Relaxed surfaces of Al2Os (I4/mmm)

Miller indices refer to the conventional cell with roughly a = 3.1 Å, c = 8.3 Å. A slab's termination, or an adsorbate's site, needn't be the most stable one. Unless it was free, the lattice is the bulk crystal's, which may come from another functional.

A (001) slab (4 Al and 2 Os atoms), relaxed in RPBE:
6
Lattice="3.1993 0 0 0 3.1993 0 0 0 21.2839" pbc="T T F"
Al 0 0 7.217
Os 1.6 1.6 8.588
Al 0 0 9.909
Al 1.6 1.6 11.375
Os 0 0 12.696
Al 1.6 1.6 14.067

A (001) slab with N added as an adsorbate (16 Al, 1 N and 8 Os atoms), relaxed in RPBE with the first 12 atoms held:
25
Lattice="6.3986 0 0 0 6.3986 0 0 0 21.2839" pbc="T T F"
Al 0 0 5.967
Al 3.199 0 5.967
Al 0 3.199 5.967
Al 3.199 3.199 5.967
Os 1.6 1.6 7.338
Os 4.799 1.6 7.338
Os 1.6 4.799 7.338
Os 4.799 4.799 7.338
Al 0 0 8.659
Al 3.199 0 8.659
Al 0 3.199 8.659
Al 3.199 3.199 8.659
Al 1.65 1.65 10.17
Al 4.749 1.65 10.17
Al 1.65 4.749 10.17
Al 4.749 4.749 10.17
Os 0 0 11.2
Os 3.199 0 11.524
Os 0 3.199 11.524
Os 3.199 3.2 11.541
Al 1.433 1.433 12.887
Al 4.965 1.433 12.887
Al 1.433 4.966 12.888
Al 4.966 4.966 12.888
N 0 0 13.502

A (001) slab with N added as an adsorbate (16 Al, 1 N and 8 Os atoms), relaxed in RPBE with the first 12 atoms held:
25
Lattice="6.3986 0 0 0 6.3986 0 0 0 21.2839" pbc="T T F"
Al 0 0 5.967
Al 3.199 0 5.967
Al 0 3.199 5.967
Al 3.199 3.199 5.967
Os 1.6 1.6 7.338
Os 4.799 1.6 7.338
Os 1.6 4.799 7.338
Os 4.799 4.799 7.338
Al 0 0 8.659
Al 3.199 0 8.659
Al 0 3.199 8.659
Al 3.199 3.199 8.659
Al 1.567 1.6 10.127
Al 4.832 1.6 10.127
Al 1.648 4.799 10.128
Al 4.751 4.799 10.128
Os 0 3.266 11.356
Os 0 6.332 11.356
Os 3.199 0.005 11.496
Os 3.199 3.194 11.496
Al 1.513 1.6 12.803
Al 4.885 1.6 12.803
Al 1.789 4.799 12.943
Al 4.609 4.799 12.943
N 0 4.799 13.211

A (001) slab with O added as an adsorbate (16 Al, 1 O and 8 Os atoms), relaxed in RPBE with the first 12 atoms held:
25
Lattice="6.3986 0 0 0 6.3986 0 0 0 21.2839" pbc="T T F"
Al 0 0 5.967
Al 3.199 0 5.967
Al 0 3.199 5.967
Al 3.199 3.199 5.967
Os 1.6 1.6 7.338
Os 4.799 1.6 7.338
Os 1.6 4.799 7.338
Os 4.799 4.799 7.338
Al 0 0 8.659
Al 3.199 0 8.659
Al 0 3.199 8.659
Al 3.199 3.199 8.659
Al 1.6 1.658 10.126
Al 1.6 4.74 10.126
Al 4.799 1.631 10.17
Al 4.799 4.768 10.17
Os 0.034 0 11.313
Os 3.166 0 11.313
Os 3.22 3.199 11.551
Os 6.378 3.199 11.551
Al 1.6 1.565 12.773
Al 1.6 4.834 12.773
Al 4.799 1.409 12.959
Al 4.799 4.99 12.959
O 4.799 0 14.077

A (001) slab with O added as an adsorbate (16 Al, 1 O and 8 Os atoms), relaxed in RPBE with the first 12 atoms held:
25
Lattice="6.3986 0 0 0 6.3986 0 0 0 21.2839" pbc="T T F"
Al 0 0 5.967
Al 3.199 0 5.967
Al 0 3.199 5.967
Al 3.199 3.199 5.967
Os 1.6 1.6 7.338
Os 4.799 1.6 7.338
Os 1.6 4.799 7.338
Os 4.799 4.799 7.338
Al 0 0 8.659
Al 3.199 0 8.659
Al 0 3.199 8.659
Al 3.199 3.199 8.659
Al 1.63 1.63 10.138
Al 4.763 1.641 10.144
Al 1.641 4.763 10.144
Al 4.778 4.778 10.127
Os 0.015 0.015 11.26
Os 3.179 3.179 11.496
Os 6.394 3.226 11.497
Os 3.226 6.394 11.497
Al 4.726 4.726 12.812
Al 4.972 1.482 12.867
Al 1.577 1.577 12.871
Al 1.482 4.972 12.867
O 0.372 0.372 13.63
